Relaxed crystal structures

LiInSe2 (R-3m), relaxed in r2SCANh:
{"group": "R-3m", "cell": {"a": 3.916, "c": 19.459}, "sites": [["Li", "3a", 0, 0, 0], ["In", "3b", 0, 0, 0.5], ["Se", "6c", 0, 0, 0.2475]]}

TlYSe2 (R-3m), relaxed in r2SCANh:
{"group": "R-3m", "cell": {"a": 4.166, "c": 23.236}, "sites": [["Tl", "3a", 0, 0, 0], ["Y", "3b", 0, 0, 0.5], ["Se", "6c", 0, 0, 0.2348]]}

CaMgSe2 (R-3m), relaxed in r2SCANh:
{"group": "R-3m", "cell": {"a": 4.029, "c": 19.742}, "sites": [["Ca", "3a", 0, 0, 0], ["Mg", "3b", 0, 0, 0.5], ["Se", "6c", 0, 0, 0.2432]]}

SrMgSe2 (R-3m), relaxed in r2SCANh:
{"group": "R-3m", "cell": {"a": 4.147, "c": 20.352}, "sites": [["Sr", "3a", 0, 0, 0], ["Mg", "3b", 0, 0, 0.5], ["Se", "6c", 0, 0, 0.2391]]}

BaMgSe2 (R-3m), relaxed in r2SCANh:
{"group": "R-3m", "cell": {"a": 4.27, "c": 21.088}, "sites": [["Ba", "3a", 0, 0, 0], ["Mg", "3b", 0, 0, 0.5], ["Se", "6c", 0, 0, 0.2349]]}

SrCdSe2 (R-3m), relaxed in r2SCANh:
{"group": "R-3m", "cell": {"a": 4.25, "c": 20.371}, "sites": [["Sr", "3a", 0, 0, 0], ["Cd", "3b", 0, 0, 0.5], ["Se", "6c", 0, 0, 0.2415]]}

CaCdSe2 (R-3m), relaxed in r2SCANh:
{"group": "R-3m", "cell": {"a": 4.127, "c": 19.908}, "sites": [["Ca", "3a", 0, 0, 0], ["Cd", "3b", 0, 0, 0.5], ["Se", "6c", 0, 0, 0.2461]]}

BaPbSe2 (R-3m), relaxed in r2SCANh:
{"group": "R-3m", "cell": {"a": 4.54, "c": 22.168}, "sites": [["Ba", "3a", 0, 0, 0], ["Pb", "3b", 0, 0, 0.5], ["Se", "6c", 0, 0, 0.2454]]}

RaPbSe2 (R-3m), relaxed in r2SCANh:
{"group": "R-3m", "cell": {"a": 4.608, "c": 22.505}, "sites": [["Ra", "3a", 0, 0, 0], ["Pb", "3b", 0, 0, 0.5], ["Se", "6c", 0, 0, 0.2429]]}

SrPbSe2 (R-3m), relaxed in r2SCANh:
{"group": "R-3m", "cell": {"a": 4.4, "c": 21.617}, "sites": [["Sr", "3a", 0, 0, 0], ["Pb", "3b", 0, 0, 0.5], ["Se", "6c", 0, 0, 0.2499]]}

SrHgSe2 (R-3m), relaxed in r2SCAN:
{"group": "R-3m", "cell": {"a": 4.789, "c": 23.322}, "sites": [["Hg", "3a", 0, 0, 0], ["Sr", "3b", 0, 0, 0.5], ["Se", "6c", 0, 0, 0.1041]]}

TlAcSe2 (R-3m), relaxed in r2SCANh:
{"group": "R-3m", "cell": {"a": 4.567, "c": 23.006}, "sites": [["Tl", "3a", 0, 0, 0], ["Ac", "3b", 0, 0, 0.5], ["Se", "6c", 0, 0, 0.2395]]}

LiAcSe2 (R-3m), relaxed in r2SCAN:
{"group": "R-3m", "cell": {"a": 4.444, "c": 19.758}, "sites": [["Li", "3a", 0, 0, 0], ["Ac", "3b", 0, 0, 0.5], ["Se", "6c", 0, 0, 0.255]]}

RaBaSe2 (R-3m), relaxed in r2SCANh:
{"group": "R-3m", "cell": {"a": 4.766, "c": 23.371}, "sites": [["Ra", "3a", 0, 0, 0], ["Ba", "3b", 0, 0, 0.5], ["Se", "6c", 0, 0, 0.2476]]}

TlAcSe2 (P63/mmc), relaxed in r2SCANh:
{"group": "P6_3/mmc", "cell": {"a": 4.547, "c": 15.509}, "sites": [["Ac", "2a", 0, 0, 0], ["Tl", "2d", "1/3", "2/3", 0.75], ["Se", "4f", "1/3", "2/3", 0.1088]]}

TlAcSe2 (I41/amd), relaxed in r2SCANh:
{"group": "I4_1/amd", "origin": 1, "cell": {"a": 6.371, "c": 13.29}, "sites": [["Ac", "4a", 0, 0, 0], ["Tl", "4b", 0, 0, 0.5], ["Se", "8e", 0, 0, 0.2324]]}
